Relaxed surfaces of AgAu5Ge (P4/mmm)

Miller indices refer to the conventional cell with roughly a = 4.2 Å, c = 7.3 Å. A slab's termination, or an adsorbate's site, needn't be the most stable one. Unless it was free, the lattice is the bulk crystal's, which may come from another functional.

A (001) slab (4 Ag, 20 Au and 4 Ge atoms), relaxed in r2SCAN:
28
Lattice="6.0619 0 0 0 6.0619 0 0 0 28.2918" pbc="T T F"
Ge 3.031 0 7.525
Au 1.436 1.595 8.697
Au 4.626 1.595 8.697
Au 1.436 4.466 8.697
Au 4.626 4.466 8.697
Ag 0 0 10.631
Au 3.031 0 10.622
Ag 3.031 3.031 10.631
Au 0 3.031 10.681
Au 1.548 1.483 12.616
Au 4.514 1.483 12.616
Au 1.548 4.579 12.616
Au 4.514 4.579 12.616
Ge 0 3.031 14.018
Ge 3.031 0 14.274
Au 1.483 1.548 15.675
Au 4.579 1.548 15.675
Au 1.483 4.514 15.675
Au 4.579 4.514 15.675
Au 3.031 0 17.611
Ag 0 0 17.66
Au 0 3.031 17.669
Ag 3.031 3.031 17.66
Au 1.595 1.436 19.595
Au 4.466 1.436 19.595
Au 1.595 4.626 19.595
Au 4.466 4.626 19.595
Ge 0 3.031 20.766

A (001) slab (2 Ag, 10 Au and 2 Ge atoms), relaxed in r2SCAN with the first 7 atoms held:
14
Lattice="4.2864 0 0 0 4.2864 0 0 0 26.7704" pbc="T T F"
Ag 0 0 10.673
Au 2.143 2.143 10.673
Au 2.143 0 12.625
Au 0 2.143 12.625
Ge 2.143 2.143 14.146
Au 2.143 0 15.667
Au 0 2.143 15.667
Ge 2.143 2.143 7.273
Au 2.143 0 8.699
Au 0 2.143 8.699
Ag 0 0 17.618
Au 2.143 2.143 17.638
Au 2.143 0 19.499
Au 0 2.143 19.499

A (113) slab (12 Ag, 60 Au and 12 Ge atoms), relaxed in r2SCAN:
84
Lattice="12.1237 0 0 3.0309 11.4422 0 0 0 25.4394" pbc="T T F"
Ge 0.083 0.116 7.376
Au 10.275 1.716 7.653
Au 1.821 1.921 7.726
Au 7.478 1.739 7.825
Au 4.61 1.838 7.846
Ag 6.115 4.173 8.033
Ag 11.995 3.945 8.132
Au 9.004 4.084 8.125
Au 3.161 4.257 8.244
Au 7.673 6.527 8.511
Au 10.521 6.405 8.597
Ge 11.956 8.616 8.735
Au 13.276 6.36 8.833
Au 4.936 6.517 8.914
Ge 6.273 8.727 8.881
Au 13.539 10.681 9.13
Au 4.665 10.745 9.244
Au 10.516 10.73 9.263
Au 7.676 10.81 9.31
Au 12.124 1.671 10.012
Au 6.057 1.648 10.229
Ag 9.074 1.631 10.176
Ag 3.063 1.667 10.23
Au 1.552 4.087 10.6
Ge 3.028 6.382 10.593
Au 7.59 4.083 10.714
Au 10.496 4.072 10.698
Au 4.619 4.163 10.659
Ge 9.008 6.323 10.739
Au 13.544 8.45 10.934
Au 10.578 8.429 11.008
Au 4.656 8.456 11.07
Au 7.55 8.464 11.184
Ag 3.015 10.768 11.635
Au 12.105 10.751 11.832
Ag 9.1 10.789 11.892
Au 6.055 10.757 11.981
Au 10.691 1.71 12.523
Au 1.486 1.684 12.586
Au 7.581 1.703 12.628
Au 4.507 1.688 12.669
Ge 12.178 3.956 12.654
Ge 6.008 3.877 12.786
Au 10.605 6.129 12.811
Au 13.679 6.144 12.77
Au 4.576 6.148 12.854
Au 7.495 6.123 12.917
Au 3.038 8.518 13.458
Ag 12.117 8.485 13.548
Au 9.111 8.524 13.608
Ag 6.078 8.506 13.804
Au 13.667 10.81 14.256
Au 4.437 10.819 14.369
Au 10.638 10.846 14.431
Au 7.673 10.825 14.505
Ge 9.178 1.509 14.701
Au 10.596 3.749 14.725
Au 7.689 3.76 14.741
Ge 3.034 1.45 14.846
Au 1.442 3.669 14.781
Au 4.51 3.745 14.84
Ag 2.999 6.165 15.21
Au 12.129 6.184 15.21
Ag 9.112 6.201 15.264
Au 6.061 6.162 15.427
Au 13.541 8.465 16.13
Au 4.428 8.53 16.196
Au 10.7 8.544 16.176
Au 7.677 8.593 16.31
Au 1.126 1.315 16.526
Au 4.91 1.472 16.606
Ge 2.819 10.548 16.558
Ge 9.26 10.658 16.705
Au 7.665 1.427 16.843
Au 10.513 1.305 16.928
Au 2.901 3.575 17.196
Au 9.181 3.748 17.315
Ag 6.191 3.887 17.307
Ag 12.071 3.659 17.406
Au 13.575 5.994 17.594
Au 10.708 6.093 17.614
Au 4.24 5.912 17.714
Au 7.911 6.117 17.786
Ge 5.979 7.716 18.064

A (001) slab (2 Ag, 10 Au and 2 Ge atoms), relaxed in RPBE:
14
Lattice="6.2045 0 0 0 6.2045 0 0 0 21.4582" pbc="T T F"
Ge 3.102 0 7.716
Au 1.438 1.664 8.744
Au 4.767 1.664 8.744
Au 1.438 4.54 8.744
Au 4.767 4.54 8.744
Au 3.102 0 10.642
Ag 0 0 10.729
Ag 3.102 3.102 10.729
Au 0 3.102 10.817
Au 1.664 1.438 12.714
Au 4.54 1.438 12.714
Au 1.664 4.767 12.714
Au 4.54 4.767 12.714
Ge 0 3.102 13.742

A (001) slab with CO added as an adsorbate (2 Ag, 10 Au, 1 C, 2 Ge and 1 O atoms), relaxed in RPBE with the first 9 atoms held:
16
Lattice="6.2045 0 0 0 6.2045 0 0 0 21.4582" pbc="T T F"
Ge 3.102 0 6.466
Au 1.438 1.664 7.494
Au 4.767 1.664 7.494
Au 1.438 4.54 7.494
Au 4.767 4.54 7.494
Au 3.102 0 9.392
Ag 0 0 9.479
Ag 3.102 3.102 9.479
Au 0 3.102 9.567
Au 1.663 1.436 11.464
Au 4.541 1.436 11.464
Au 1.666 4.767 11.461
Au 4.538 4.767 11.461
Ge 0 3.106 12.481
C 0 3.221 16.817
O 0 4.182 17.43

A (001) slab with CO added as an adsorbate (2 Ag, 10 Au, 1 C, 2 Ge and 1 O atoms), relaxed in RPBE with the first 9 atoms held:
16
Lattice="6.2045 0 0 0 6.2045 0 0 0 21.4582" pbc="T T F"
Ge 3.102 0 6.466
Au 1.438 1.664 7.494
Au 4.767 1.664 7.494
Au 1.438 4.54 7.494
Au 4.767 4.54 7.494
Au 3.102 0 9.392
Ag 0 0 9.479
Ag 3.102 3.102 9.479
Au 0 3.102 9.567
Au 4.516 1.422 11.394
Au 4.516 4.782 11.394
Au 1.634 1.531 11.594
Au 1.632 4.675 11.594
Ge 6.018 3.102 12.578
C 1.629 6.204 13.245
O 1.851 0 14.387
